Relaxed point defects in SrAl4 (I4/mmm)

Each is one defect in a periodic cell, named by the atoms that it adds and removes. Nearby atoms may have rearranged, and its site needn't be the most stable one. Unless it was free, the lattice is the bulk crystal's, which may come from another functional.

One interstitial H atom (Al8HSr2), relaxed in r2SCAN with the lattice free:
11
Lattice="-4.4186 -4.6413 -0.015 -4.4191 4.6423 0.0064 -6.6342 6.9508 -5.5218" pbc="T T T"
Sr -11.092 2.368 -5.495
Al -13.304 4.741 -4.333
H -8.851 6.46 -4.329
Al -8.866 4.601 -4.2
Al -6.725 0.034 -2.795
Al -8.796 2.261 -2.836
Al -6.603 4.597 -2.766
Al -4.448 2.546 -2.746
Al -6.608 -2.304 -1.415
Al -6.638 2.316 -1.309
Sr -4.414 0.043 -0.116
